Relaxed structures: amorphous SiO2/HfO2 with an oxide layer of 50% Li and 50% Nd

Each slab has the added oxide between SiO2 below and HfO2 above. Learned potentials melted, quenched and relaxed it. DFT then relaxed only its middle, for up to 12 steps.

A slab (Hf24Li4Nd4O104Si24), relaxed in r2SCAN:
160
Lattice="10.5 0 0 0 10.5 0 0 0 28" pbc="T T F"
O 4.412 6.795 5.024
O 7.144 5.593 5.125
O 6.762 8.245 5.163
O 9.366 8.758 5.172
O 7.743 0.365 5.358
O 1.712 7.989 5.354
Si 6.051 6.814 5.539
O 9.973 4.476 5.606
O 1.966 5.513 5.56
Si 2.872 6.86 5.744
Si 7.913 9.271 5.752
O 7.751 3.126 5.903
Si 8.308 4.665 5.929
O 5.55 1.588 6.033
Si 0.274 8.526 5.992
Si 7.18 1.645 6.233
Si 0.908 4.649 6.465
O 0.64 10.018 6.483
O 3.124 0.401 6.584
O 1.903 3.441 6.989
Si 4.538 0.977 7.151
O 5.881 6.712 7.151
O 10.245 7.582 7.191
O 8.402 5.485 7.326
O 3.268 7.054 7.322
O 7.734 9.245 7.401
Si 1.796 0.036 7.454
O 4.245 4.676 7.526
O 7.498 1.3 7.811
O 0.429 5.288 7.898
Si 4.544 6.226 7.909
Si 3.195 3.532 8
Si 9.655 6.299 7.976
O 5.365 10.351 8.002
O 4.045 2.17 8.109
O 1.057 1.199 8.348
Si 6.973 10.341 8.36
O 2.264 9.379 8.499
O 2.396 3.317 9.448
O 9.353 6.831 9.444
O 4.63 6.39 9.512
Si 1.697 1.843 9.718
O 7.05 10.089 9.922
Si 2.963 9.688 10.015
Li 0.497 8.413 10.053
O 2.854 0.807 10.172
O 4.517 9.33 10.293
O 2.56 5.546 10.838
O 0.604 1.867 10.914
Si 4.142 5.876 11
O 1.996 8.899 10.998
Si 5.734 10.198 10.976
Li 4.89 2.79 11.107
O 10.413 5.154 11.093
Si 9.491 6.508 11.063
O 5.363 1.131 11.474
O 5.032 4.628 11.492
O 10.092 7.891 11.646
O 8.024 6.376 11.698
Si 1.369 5.039 11.806
Li 8.191 8.326 12
O 4.329 6.998 12.175
O 6.426 9.307 12.198
Si 0.906 2.119 12.521
O 1.679 3.575 12.467
O 7.916 0.885 12.748
O 1.279 6.087 13.011
Nd 6.566 5.549 13.124
O 1.749 0.934 13.22
Nd 1.446 8.975 13.195
O 9.996 2.359 13.285
O 3.833 9.353 13.428
Si 7.149 10.109 13.422
Si 4.324 7.807 13.648
Si 8.45 2.076 13.684
O 7.631 3.479 13.71
O 8.337 9.062 13.839
O 5.727 7.393 14.263
O 3.031 7.319 14.549
O 6.216 0.123 14.632
Nd 3.765 0.632 14.904
Hf 1.627 5.895 14.928
O 8.063 6.057 14.996
O 0.387 7.72 14.991
O 8.354 1.582 15.268
Hf 8.808 7.788 15.346
O 3.075 4.566 15.456
O 0.195 4.606 15.667
O 2.158 9.865 15.867
Nd 8.38 3.939 15.991
O 1.891 2.111 16.533
O 4.833 2.89 16.488
Hf 7.099 0.47 16.563
Si 4.161 4.38 16.642
O 7.882 9.088 16.666
O 5.299 5.532 16.883
O 5.162 10.454 16.917
Hf 1.278 8.189 16.953
O 1.713 6.213 17.083
O 9.709 7.311 17.122
Hf 1.243 3.865 17.209
O 0.023 9.728 17.29
O 9.92 2.836 17.386
Hf 1.623 0.545 17.685
O 7.13 2.348 17.665
O 3.272 4.137 18.038
O 8.099 5.024 18.063
O 2.61 9.088 18.228
O 8.23 0.314 18.452
Hf 4.96 2.433 18.526
Hf 6.374 6.066 18.53
Hf 9.084 9.023 18.543
O 3.345 1.075 18.598
Hf 9.681 6.085 18.725
Hf 4.455 9.675 18.675
Hf 8.929 2.101 18.844
O 8 7.386 19.039
O 0.473 4.516 19.087
O 5.386 7.834 19.058
O 0.272 1.026 19.175
O 5.708 4.286 19.242
O 0.287 7.812 19.203
O 5.724 0.745 19.295
Li 2.929 5.704 19.278
O 4.311 2.56 20.831
O 9.564 2.559 20.807
O 4.31 6.059 20.83
O 9.563 6.057 20.807
O 4.309 9.559 20.831
O 9.563 9.558 20.807
O 1.593 2.552 21.017
O 6.838 2.561 21.015
O 1.591 6.054 21.014
O 6.837 6.059 21.016
O 1.592 9.554 21.017
O 6.835 9.56 21.017
Hf 0.478 0.803 21.295
Hf 5.722 0.81 21.312
Hf 0.478 4.303 21.292
Hf 5.722 4.309 21.313
Hf 0.477 7.804 21.293
Hf 5.722 7.808 21.313
Hf 3.058 2.553 22.414
Hf 8.315 2.558 22.395
Hf 3.057 6.053 22.412
Hf 8.315 6.057 22.395
Hf 3.058 9.553 22.414
Hf 8.314 9.558 22.395
O 1.909 0.803 22.835
O 4.353 0.807 22.787
O 7.167 0.811 22.83
O 9.605 0.808 22.763
O 1.91 4.303 22.83
O 4.353 4.307 22.789
O 7.168 4.31 22.831
O 9.608 4.305 22.763
O 1.91 7.803 22.831
O 4.353 7.805 22.788
O 7.168 7.808 22.829
O 9.607 7.809 22.762

A slab (Hf24Li4Nd4O104Si24), relaxed in r2SCAN:
160
Lattice="10.5 0 0 0 10.5 0 0 0 28" pbc="T T F"
O 4.008 6.889 5.158
O 0.987 2.714 5.296
O 1.86 5.415 5.284
O 1.375 8.033 5.341
O 0.278 0.039 5.488
O 5.607 4.732 5.528
O 6.736 7.254 5.542
O 9.162 8.438 5.696
Si 2.464 6.873 5.754
O 5.872 1.86 5.879
Si 0.933 4.253 5.917
Si 5.41 6.345 5.852
O 9.908 4.815 6.023
Si 0.179 8.973 5.995
Si 1.073 1.298 6.147
O 6.916 9.828 6.141
Si 6.163 3.413 6.345
Si 7.649 8.38 6.333
O 2.594 0.757 6.368
O 7.766 3.491 6.364
Si 6.219 0.589 6.876
Si 8.824 4.387 7.163
O 1.383 4.031 7.447
O 2.664 7.051 7.374
O 5.21 6.527 7.45
O 4.829 0.07 7.572
O 0.377 8.959 7.593
O 0.527 1.597 7.677
Si 3.307 0.58 7.823
O 5.564 3.476 7.846
O 8.032 5.595 7.843
O 7.77 8.082 7.944
O 7.292 1.156 7.988
Si 3.836 6.4 8.301
O 3.392 2.081 8.446
Si 0.557 3.048 8.425
O 9.531 3.603 8.403
O 3.46 4.846 8.424
Si 4.21 3.451 8.71
O 2.446 10.055 8.786
Si 7.968 6.822 8.899
Si 0.995 9.365 9.047
Si 7.3 1.149 9.632
O 4.089 6.915 9.811
O 9.323 6.856 9.752
O 1.095 2.852 9.923
O 6.717 6.882 9.908
O 0.168 10.452 9.899
O 1.139 8.043 10.011
O 7.926 2.55 10.186
O 1.019 5.421 10.228
O 5.807 1.06 10.256
O 4.32 3.498 10.316
O 8.16 10.428 10.286
O 5.149 9.15 10.445
Si 0.201 6.818 10.595
Si 5.419 7.58 10.582
Li 3.21 1.991 10.653
Si 0.811 4.015 11.024
Si 9.578 10.484 11.127
Si 5.148 0.022 11.335
Si 8.664 2.771 11.608
O 9.78 3.979 11.611
O 3.75 0.626 11.859
O 9.556 1.45 11.883
Nd 3.867 5.238 11.88
O 5.347 7.052 12.074
O 1.86 3.804 12.21
O 0.032 6.765 12.18
O 9.967 9.413 12.213
O 6.186 10.177 12.581
O 7.573 3.145 12.719
O 2.524 6.471 13.267
Nd 1.244 8.53 13.335
Li 6.407 7.66 13.435
O 5.157 4.237 13.451
Si 6.391 3.271 13.829
Nd 0.769 5.187 13.945
O 5.635 1.818 13.993
Si 5.882 0.183 14.112
Nd 3.056 1.558 14.239
O 4.425 10.163 14.546
O 1.672 10.353 14.933
Li 5.064 5.39 14.96
O 1.983 3.604 15.094
O 5.877 7.085 15.097
O 0.653 7.172 15.06
O 7.027 10.274 15.145
O 7.046 3.755 15.201
Li 4.481 8.509 15.332
O 2.888 1.671 16.631
O 0.087 5.037 16.723
O 8.042 1.746 16.881
O 0.346 1.751 16.941
O 5.282 5.046 16.851
Hf 6.398 7.008 16.937
Hf 1.106 7.062 16.929
O 0.105 8.95 16.919
Hf 1.506 0.015 16.951
O 5.566 1.733 16.97
Hf 1.559 3.451 17.027
O 5.345 8.925 16.95
Hf 6.821 0.035 17.15
Hf 6.817 3.446 17.177
O 2.636 8.383 17.166
O 2.499 5.63 17.43
O 7.786 5.572 17.405
O 7.809 8.406 17.384
Hf 4.115 1.703 18.355
Hf 9.396 1.742 18.389
Hf 4.121 5.074 18.445
Hf 9.438 5.072 18.401
O 2.906 0.041 18.528
O 2.962 3.377 18.525
Hf 4.107 8.904 18.459
Hf 9.391 8.927 18.468
O 8.202 0.056 18.674
O 8.239 3.448 18.67
O 5.128 6.978 18.779
O 10.419 6.982 18.754
O 0.225 0.031 18.909
O 5.45 0.005 18.921
O 0.252 3.496 18.882
O 5.473 3.469 18.912
O 9.512 5.24 20.549
O 9.508 8.749 20.549
O 4.258 1.735 20.563
O 9.509 1.738 20.552
O 4.258 5.234 20.564
O 4.254 8.742 20.564
O 6.786 5.239 20.75
O 1.54 1.739 20.755
O 6.786 1.736 20.757
O 1.541 5.236 20.751
O 1.538 8.741 20.756
O 6.784 8.739 20.751
Hf 0.426 3.487 21.034
Hf 5.673 3.487 21.044
Hf 0.427 6.988 21.033
Hf 5.672 6.988 21.044
Hf 0.424 10.491 21.037
Hf 5.67 10.488 21.047
Hf 3.01 1.736 22.149
Hf 8.264 1.737 22.14
Hf 3.009 5.234 22.147
Hf 8.262 5.239 22.134
Hf 8.261 8.739 22.136
Hf 3.008 8.738 22.15
O 4.306 3.483 22.52
O 9.557 3.49 22.505
O 4.307 6.986 22.52
O 9.559 6.991 22.502
O 4.306 10.487 22.525
O 9.557 10.491 22.512
O 1.862 3.488 22.571
O 7.117 3.491 22.565
O 1.865 6.985 22.565
O 7.118 6.99 22.564
O 1.862 10.489 22.571
O 7.116 10.486 22.569

A slab (Hf24Li4Nd4O104Si24), relaxed in r2SCAN:
160
Lattice="10.5 0 0 0 10.5 0 0 0 28" pbc="T T F"
O 7.545 0.778 5.001
O 10.329 0.141 5.117
O 1.851 8.677 5.229
O 4.796 1.503 5.345
O 2.401 5.958 5.447
O 2.276 0.732 5.495
O 6.737 3.185 5.513
Si 8.825 0.057 5.73
O 4.416 7.71 5.73
O 8.548 8.969 5.724
Si 6.364 1.635 5.758
Si 1.202 10.078 5.822
O 6.147 5.694 5.925
Si 2.773 7.508 5.882
O 2.776 3.269 6.005
Si 3.366 1.736 6.112
Si 2.027 4.667 6.415
O 0.393 4.509 6.461
Si 6.69 4.343 6.625
O 9.346 6.672 6.666
Si 5.548 6.995 6.686
Si 8.456 7.984 6.99
O 8.212 4.478 7.168
O 6.854 7.806 7.198
O 8.913 0.657 7.262
O 6.475 1.238 7.34
Si 9.656 5.201 7.277
O 0.888 9.844 7.413
O 2.497 7.604 7.482
O 3.584 1.217 7.627
O 5.593 3.934 7.768
O 2.55 5.073 7.903
O 4.798 6.534 8.047
Si 7.773 1.135 8.324
O 9.142 8.653 8.295
Si 3.217 6.475 8.393
Si 0.05 9.358 8.715
O 10.115 5.268 8.824
O 7.582 2.621 8.957
Si 6.051 3.239 9.147
Si 3.637 1.291 9.215
O 7.538 0.155 9.568
O 10.478 0.273 9.565
O 4.896 2.224 9.638
O 10.33 2.809 9.553
O 2.236 1.908 9.754
O 0.645 8.405 9.946
O 3.809 10.328 9.867
O 3.125 6.582 9.963
Si 10.187 4.321 10.146
Si 0.677 1.58 10.195
O 6.298 4.299 10.33
Si 7.249 0.552 11.11
O 8.845 4.31 11.1
O 0.857 4.633 11.205
Li 2.256 3.217 11.358
Si 4.282 9.979 11.399
O 7.395 2.134 11.529
Si 7.344 3.804 11.469
Si 3.472 7.047 11.465
O 4.398 8.368 11.477
O 5.76 0.156 11.557
Si 0.622 8.146 11.59
O 0.724 1.773 11.794
O 8.331 10.274 11.992
O 10.046 7.053 12.146
O 2.003 7.346 12.075
O 4.183 5.887 12.309
O 3.413 0.166 12.533
Li 9.637 2.632 12.543
O 3.734 3.216 12.462
O 0.576 9.399 12.6
O 6.882 4.212 12.903
Hf 0.434 5.46 13.15
Si 3.717 4.627 13.249
Si 8.368 0.071 13.597
Nd 1.508 0.629 13.71
Nd 5.276 2.045 13.804
O 2.216 4.936 13.773
O 9.224 1.404 13.861
Li 10.036 8.096 13.919
O 9.89 3.962 13.981
O 6.82 0.246 14.164
O 8.772 9.254 14.393
O 4.686 4.438 14.536
Nd 6.963 5.286 14.892
O 0.107 6.516 14.867
O 6.343 7.39 14.894
O 3.646 1.158 15.143
O 7.151 2.854 15.387
Hf 6.949 9.075 15.46
Hf 9.367 2.718 15.561
O 0.216 1.152 15.856
Li 3.782 5.093 16.123
O 8.745 4.739 16.596
Hf 0.148 5.67 16.656
O 5.415 9.628 16.738
O 0.336 3.559 16.911
O 5.689 4.809 16.93
O 8.198 8.851 16.917
Hf 3.879 0.545 17.012
O 2.148 9.86 17.047
O 2.116 5.418 17.193
Hf 6.669 3.029 17.338
O 8.523 2.121 17.477
O 5.296 1.791 17.633
Hf 0.78 0.775 17.712
O 2.527 1.923 17.786
O 10.41 7.223 17.898
O 4.427 7.258 18.28
Hf 2.025 3.748 18.541
Nd 2.166 8.041 18.474
Hf 5.696 8.88 18.641
Hf 9.364 3.5 18.689
Hf 5.608 5.717 18.682
Hf 8.9 8.409 18.651
O 7.061 7.181 18.791
O 7.328 4.276 19.013
O 0.116 9.745 18.956
O 0.338 2.19 19.078
O 3.955 9.857 19.063
O 3.831 4.644 19.153
O 0.335 4.832 19.151
O 7.391 9.827 19.199
O 2.085 3.362 20.786
O 5.586 3.361 20.783
O 9.088 3.363 20.781
O 2.078 8.613 20.778
O 5.587 8.611 20.778
O 9.097 8.613 20.778
O 2.085 0.64 20.973
O 5.586 0.637 20.974
O 9.088 0.64 20.97
O 2.083 5.888 20.974
O 5.584 5.886 20.975
O 9.085 5.889 20.97
Hf 0.334 4.771 21.266
Hf 3.833 4.772 21.268
Hf 7.336 4.773 21.265
Hf 0.336 10.021 21.264
Hf 3.833 10.026 21.262
Hf 7.339 10.024 21.26
Hf 2.085 2.106 22.368
Hf 5.586 2.108 22.365
Hf 9.088 2.107 22.364
Hf 2.082 7.36 22.363
Hf 5.585 7.359 22.362
Hf 9.087 7.359 22.361
O 0.331 3.399 22.74
O 3.836 3.402 22.741
O 7.337 3.401 22.736
O 0.336 8.65 22.741
O 3.832 8.652 22.73
O 7.338 8.652 22.73
O 0.336 0.956 22.791
O 3.835 0.96 22.789
O 7.337 0.959 22.788
O 0.333 6.207 22.791
O 3.834 6.213 22.79
O 7.336 6.211 22.789

A slab (Hf24Li4Nd4O104Si24), relaxed in r2SCAN:
160
Lattice="10.5 0 0 0 10.5 0 0 0 28" pbc="T T F"
O 3.939 5.173 5.042
O 6.318 6.711 5.019
O 8.316 8.392 5.198
O 9.181 1.003 5.339
O 1.421 1.264 5.273
O 1.202 4.577 5.337
O 3.978 0.631 5.474
O 8.992 4.563 5.536
O 10.44 6.802 5.545
O 5.67 9.144 5.506
O 0.269 9.429 5.474
O 6.534 1.057 5.698
Si 5.37 5.598 5.711
Si 6.825 8.054 5.78
Si 0.126 0.5 5.856
O 6.305 4.277 5.867
Si 2.709 4.539 5.93
Si 9.786 8.22 5.904
Si 10.389 5.257 6.018
Si 5.329 0.082 6.148
Si 2.78 1.459 6.142
O 3.137 3.019 6.227
Si 7.97 1.132 6.421
Si 7.769 4.099 6.525
O 8.038 2.604 7.056
O 4.993 6.322 7.111
O 2.613 5.385 7.314
O 7.034 8.044 7.409
O 0.086 0.824 7.469
O 9.595 8.329 7.519
O 8.042 10.459 7.532
O 2.591 0.856 7.643
O 10.423 5.112 7.653
O 5.168 0.045 7.771
O 7.86 4.992 7.875
Si 8.206 8.943 8.098
Si 3.793 6.082 8.155
Si 1.27 0.757 8.57
O 3.157 7.572 8.588
Si 9.235 4.966 8.745
Si 4.804 0.598 9.238
O 1.455 9.758 9.229
O 4.222 2.162 9.331
Li 2.735 3.43 9.44
O 1.23 2.077 9.453
O 4.299 5.298 9.459
O 9.564 3.645 9.6
Si 2.764 8.809 9.601
O 9.041 6.206 9.745
O 7.95 8.603 9.665
O 3.94 9.893 9.829
Si 0.334 3.079 10.445
O 5.877 0.973 10.473
Si 8.004 7.178 10.536
O 6.518 6.399 10.722
Si 5.049 2.396 10.82
O 5.895 3.782 10.802
O 1.442 4.188 10.797
Si 5.267 5.309 10.855
O 2.64 8.112 11.049
Li 2.208 6.159 11.45
O 10.283 2.067 11.534
O 8.782 7.543 11.888
O 3.941 2.344 11.955
O 4.12 5.375 11.996
Li 2.617 3.678 12.154
O 9.821 10.052 12.354
Li 6.111 10.019 12.461
Si 3.266 8.489 12.582
Si 9.733 1.135 12.755
O 4.844 8.57 12.791
O 8.141 1.484 12.864
Si 9.05 8.742 13.014
O 2.562 9.791 13.243
O 2.565 7.162 13.294
O 7.551 9.154 13.413
O 5.723 0.969 13.894
O 0.102 1.574 14.033
O 2.173 3.9 14.019
Nd 3.508 1.451 14.144
Si 7.209 1.548 14.208
Hf 3.518 5.481 14.171
O 9.971 8.176 14.208
O 5.454 5.913 14.394
O 7.221 3.125 14.623
Nd 6.264 8.077 14.902
Nd 1.526 8.623 15.096
O 7.918 0.709 15.381
O 4.344 3.782 15.428
Nd 0.321 3.315 15.459
Hf 6.413 4.578 15.648
O 7.734 6.119 15.678
O 2.879 6.563 15.729
O 2.636 0.151 15.819
O 4.708 8.739 16.645
O 7.777 8.692 16.635
O 10.371 5.481 16.8
O 10.113 1.592 16.924
Hf 8.92 7.065 16.985
O 10.303 8.895 16.988
Hf 8.71 10.494 16.995
O 5.104 5.534 17.089
O 4.453 1.784 17.222
O 1.804 3.095 17.367
Hf 3.736 3.748 17.365
Hf 3.819 7.09 17.497
Hf 3.648 10.333 17.511
O 6.712 3.694 17.578
O 2.428 8.495 17.816
O 7.48 0.808 18.234
O 2.644 5.43 18.21
O 7.864 6.378 18.464
O 1.994 0.32 18.632
Hf 0.622 1.814 18.606
Hf 0.719 5.285 18.607
Hf 5.941 1.83 18.695
Hf 6.246 5.391 18.808
Hf 0.772 9.049 18.762
O 10.427 7.124 19.045
O 9.977 0.099 19.132
O 4.803 0.223 19.183
O 4.76 3.648 19.189
O 10.27 3.606 19.196
O 4.888 6.916 19.199
O 0.81 1.847 20.844
O 6.061 1.848 20.846
O 0.811 5.357 20.842
O 6.061 5.353 20.846
O 0.812 8.854 20.843
O 6.061 8.854 20.846
O 3.533 1.857 21.04
O 8.783 1.858 21.04
O 3.534 5.357 21.041
O 8.782 5.357 21.038
O 3.533 8.856 21.039
O 8.785 8.855 21.039
Hf 4.649 0.107 21.329
Hf 9.899 0.107 21.327
Hf 4.648 3.607 21.332
Hf 9.896 3.608 21.329
Hf 4.648 7.108 21.329
Hf 9.899 7.107 21.327
Hf 2.063 1.854 22.428
Hf 7.313 1.854 22.43
Hf 2.062 5.356 22.428
Hf 7.313 5.356 22.43
Hf 2.063 8.855 22.428
Hf 7.315 8.855 22.429
O 0.769 0.106 22.8
O 6.021 0.107 22.802
O 0.77 3.608 22.798
O 6.02 3.606 22.804
O 0.769 7.108 22.8
O 6.02 7.11 22.802
O 3.21 0.106 22.853
O 8.461 0.106 22.852
O 3.21 3.606 22.856
O 8.461 3.608 22.856
O 3.21 7.106 22.854
O 8.462 7.104 22.854

A slab (Hf24Li4Nd4O104Si24), relaxed in r2SCAN:
160
Lattice="10.5 0 0 0 10.5 0 0 0 29" pbc="T T F"
O 1.486 5.811 5.443
O 1.448 0.438 5.737
O 2.027 2.975 5.699
O 0.643 8.482 5.8
O 9.312 0.175 6.118
O 3.98 1.221 6.115
O 10.128 4.132 6.196
Si 1.259 4.335 6.157
O 6.756 0.891 6.28
Si 2.407 1.551 6.433
Si 1.515 7.2 6.353
O 5.111 9.277 6.361
Si 0.287 9.986 6.359
O 3.102 7.544 6.566
Si 5.26 0.381 6.685
Si 8.188 0.898 7.092
Si 4.492 8.036 7.244
O 8.543 2.497 7.419
O 7.865 5.227 7.373
O 5.612 6.841 7.44
Si 9.067 4.085 7.452
O 1.867 4.511 7.66
O 0.76 6.857 7.759
O 0.387 9.993 7.982
O 2.063 1.444 8.063
Si 6.961 6.324 8.238
O 5.217 0.581 8.286
O 8.077 10.421 8.437
Si 0.943 5.465 8.58
O 10.018 4.666 8.703
O 7.754 7.709 8.671
O 4.125 8.691 8.701
Si 0.948 0.635 8.984
O 10.261 1.666 9.415
Si 7.737 9.156 9.396
Si 4.861 9.972 9.394
O 6.707 5.473 9.579
O 8.011 3.019 10.04
O 6.263 9.452 10.006
O 1.564 5.753 10.051
O 1.478 0.087 10.371
Si 9.341 2.252 10.617
Si 7.432 4.452 10.625
O 4.125 6.412 10.69
O 8.732 9.079 10.665
O 3.975 10.396 10.683
Si 2.59 6.622 10.976
O 2.172 8.192 10.959
O 8.655 5.235 11.325
Si 2.538 9.762 11.272
O 10.137 3.289 11.548
O 6.16 4.046 11.54
O 8.882 1.038 11.631
Si 8.803 9.947 12.068
Li 8.714 7.021 12.254
Si 9.877 4.741 12.511
O 2.467 6.217 12.647
Nd 5.185 2.378 12.677
Nd 5.17 6.022 12.664
O 10.337 6.282 12.823
O 7.393 9.672 12.833
O 2.449 9.954 12.83
O 9.995 9.373 12.923
Li 10.31 2.293 13.242
O 0.841 4.04 13.346
O 3.571 3.997 13.324
O 7.273 6.264 13.307
Si 2.175 4.874 13.621
O 8.847 4.159 13.715
Nd 1.21 8.288 13.849
O 5.793 0.798 14.034
O 6.199 3.958 14.162
O 5.383 8.614 14.202
Si 6.481 9.84 14.187
Si 7.533 4.972 14.256
O 10.074 1.388 14.774
O 4.692 6.314 15.034
O 2.167 5.21 15.206
Li 0.676 3.777 15.5
Si 4.631 7.879 15.493
O 3.116 8.452 15.544
O 7.367 9.697 15.533
Li 8.691 0.502 15.62
Nd 4.338 4.176 15.641
Si 0.771 0.961 15.716
O 1.061 9.846 15.697
O 1.961 2.106 15.764
O 7.627 5.485 15.763
O 5.483 8.086 16.892
O 0.324 1.093 17.31
O 0.642 7.307 17.334
O 5.903 3.811 17.409
Hf 2.038 9.015 17.405
O 5.827 0.623 17.532
O 0.7 4.012 17.508
O 8.354 0.542 17.569
O 3.225 4.006 17.636
Hf 7.101 9.334 17.602
O 2.949 0.411 17.711
O 8.442 3.81 17.691
Hf 7.372 5.558 17.705
O 3.144 7.296 17.727
O 8.19 7.508 17.661
Hf 1.93 2.282 17.933
Hf 1.826 5.72 17.948
Hf 7.102 2.188 18.057
O 0.493 9.317 18.821
O 5.719 5.845 18.901
Hf 9.814 0.493 19.049
Hf 9.781 7.557 18.97
Hf 4.496 0.428 19.068
Hf 4.621 4.008 19.137
Hf 9.874 3.951 19.12
Hf 4.572 7.55 19.099
O 5.787 9.186 19.2
O 0.541 2.238 19.444
O 0.471 5.776 19.381
O 3.278 2.253 19.519
O 5.755 2.268 19.494
O 8.494 5.687 19.474
O 3.246 9.17 19.501
O 8.522 9.284 19.486
O 8.479 2.18 19.584
O 3.225 5.641 19.587
O 4.392 0.47 21.204
O 9.639 0.48 21.193
O 4.396 3.973 21.202
O 9.64 3.977 21.196
O 4.396 7.465 21.207
O 9.643 7.474 21.197
O 1.865 0.465 21.389
O 7.111 0.48 21.396
O 1.865 3.965 21.39
O 7.114 3.982 21.401
O 1.869 7.464 21.395
O 7.114 7.477 21.4
Hf 2.982 2.217 21.682
Hf 8.227 2.229 21.681
Hf 2.983 5.713 21.685
Hf 8.229 5.729 21.685
Hf 2.982 9.216 21.687
Hf 8.226 9.229 21.68
Hf 0.392 0.468 22.776
Hf 5.643 0.475 22.79
Hf 0.393 3.965 22.78
Hf 5.643 3.975 22.792
Hf 0.394 7.466 22.781
Hf 5.645 7.473 22.794
O 1.541 2.214 23.203
O 4.349 2.225 23.159
O 6.792 2.226 23.212
O 9.599 2.225 23.153
O 1.538 5.712 23.204
O 4.346 5.717 23.167
O 6.791 5.729 23.218
O 9.597 5.723 23.158
O 1.537 9.215 23.204
O 4.346 9.222 23.166
O 6.788 9.226 23.209
O 9.596 9.229 23.151

A slab (Hf24Li4Nd4O104Si24), relaxed in r2SCAN:
160
Lattice="10.5 0 0 0 10.5 0 0 0 28" pbc="T T F"
O 3.78 10.468 5.046
O 1.109 0.936 5.125
O 9.047 0.356 5.335
O 6.567 9.819 5.305
O 8.426 7.992 5.463
Si 2.573 0.771 5.805
Si 8.095 9.594 5.837
Si 10.237 1.318 5.96
O 10.096 2.97 5.97
O 6.473 6.124 5.962
Si 5.128 10.182 5.97
O 3.135 2.263 6.144
O 8.878 5.301 6.209
Si 7.968 6.648 6.319
O 5.051 3.951 6.489
O 5.435 1.147 6.652
Si 4.541 2.48 6.94
Si 9.962 4.317 6.932
O 4.681 8.892 6.855
Si 5.628 5.337 7.112
O 0.673 5.413 7.211
O 2.347 10.496 7.241
O 8.275 9.634 7.45
O 10.433 0.871 7.514
O 2.32 7.533 7.63
O 4.578 6.407 7.72
O 7.896 7.128 7.888
Si 3.906 7.888 7.869
Si 0.96 6.769 8.105
O 10.276 7.886 8.093
Si 1.273 0.52 8.345
O 6.603 4.826 8.311
O 9.624 3.639 8.379
Si 8.754 8.41 8.401
O 4.354 2.448 8.546
O 1.338 2.009 9.086
O 4.08 8.393 9.355
Si 10.461 2.845 9.524
Si 7.333 5.76 9.485
O 1.182 9.974 9.54
O 1.311 6.24 9.564
O 6.601 1.474 9.857
Si 4.963 1.833 9.945
O 8.334 8.786 9.865
O 8.729 5.496 10.017
O 4.259 0.351 10.144
O 9.346 1.826 10.12
Li 6.825 9.848 10.128
O 6.26 6.487 10.517
Si 4.045 9.329 10.648
O 0.606 3.81 10.659
Si 7.924 1.599 10.846
Si 1.377 5.292 10.839
O 4.569 2.744 11.162
Si 1.191 9.884 11.178
O 2.814 4.88 11.348
O 5.426 8.883 11.405
O 7.997 0.123 11.535
O 10.412 8.917 11.526
O 2.661 9.158 11.467
Li 4.597 4.608 11.842
Si 6.261 7.509 11.84
O 7.641 2.754 11.906
O 1.109 0.726 12.037
O 0.507 6.055 11.962
Si 8.84 9.257 12
O 7.734 8.047 12.24
Nd 2.481 2.69 12.282
O 5.504 6.894 13.131
O 9.242 4.362 13.163
Si 0.052 5.28 13.307
Li 0.401 8.058 13.317
Si 8.238 3.14 13.374
O 9.199 9.629 13.557
O 4.272 3.718 13.717
O 1.267 4.403 13.869
O 5.736 1.389 14.077
O 8.892 1.886 14.126
O 6.951 3.711 14.213
O 10.1 6.573 14.159
O 2.156 1.863 14.432
Si 5.51 2.922 14.423
O 1.503 8.911 14.644
Nd 0.382 0.542 14.666
Nd 7.366 0.07 14.917
O 7.326 6.196 15.192
Hf 5.521 6.922 15.19
Nd 2.685 3.666 15.568
Hf 9.067 6.84 15.801
O 5.819 8.717 15.802
O 5.22 3.286 16.018
O 3.571 6.55 16.095
O 8.895 8.714 16.128
Li 6.906 4.418 16.249
Hf 2.041 8.059 16.247
O 0.581 6.628 16.541
O 9.022 0.707 16.569
O 6.215 0.701 16.939
O 0.565 2.567 16.973
O 5.828 6.049 17.225
O 3.493 9.302 17.27
O 0.825 9.451 17.375
O 3.377 2.526 17.555
O 7.388 3.127 17.702
O 8.675 6.014 17.679
Hf 9.177 2.311 17.78
Hf 5.481 9.588 17.799
Hf 5.383 2.409 17.935
Hf 9.303 9.507 17.923
O 2.158 4.818 18.082
Hf 3.855 6.022 18.173
O 7.346 8.596 18.286
Hf 0.43 6.025 18.447
O 2.215 7.343 18.52
Hf 1.714 2.778 18.591
Hf 7.019 6.652 18.656
O 10.217 4.095 18.941
Hf 2.221 9.559 18.857
O 4.835 0.649 18.99
O 9.577 0.776 18.999
O 4.777 4.345 18.961
O 4.949 7.653 18.979
O 9.99 7.826 19.008
O 2.036 0.897 19.093
O 0.876 2.521 20.594
O 6.129 2.522 20.6
O 0.88 6.017 20.593
O 6.129 6.023 20.601
O 0.878 9.519 20.594
O 6.132 9.518 20.599
O 3.604 2.524 20.796
O 8.85 2.522 20.788
O 3.602 6.025 20.795
O 8.852 6.025 20.787
O 3.601 9.526 20.796
O 8.854 9.522 20.788
Hf 4.718 0.774 21.087
Hf 9.967 0.774 21.076
Hf 4.718 4.276 21.085
Hf 9.966 4.273 21.074
Hf 4.716 7.776 21.087
Hf 9.968 7.773 21.075
Hf 2.131 2.523 22.18
Hf 7.383 2.521 22.182
Hf 2.13 6.021 22.181
Hf 7.385 6.023 22.182
Hf 2.128 9.522 22.182
Hf 7.386 9.52 22.182
O 0.837 0.773 22.549
O 0.837 4.274 22.549
O 0.836 7.773 22.549
O 3.277 0.774 22.611
O 6.091 0.772 22.557
O 8.533 0.772 22.604
O 3.278 4.274 22.608
O 6.09 4.276 22.557
O 8.531 4.273 22.601
O 3.276 7.773 22.609
O 6.09 7.778 22.556
O 8.533 7.771 22.605
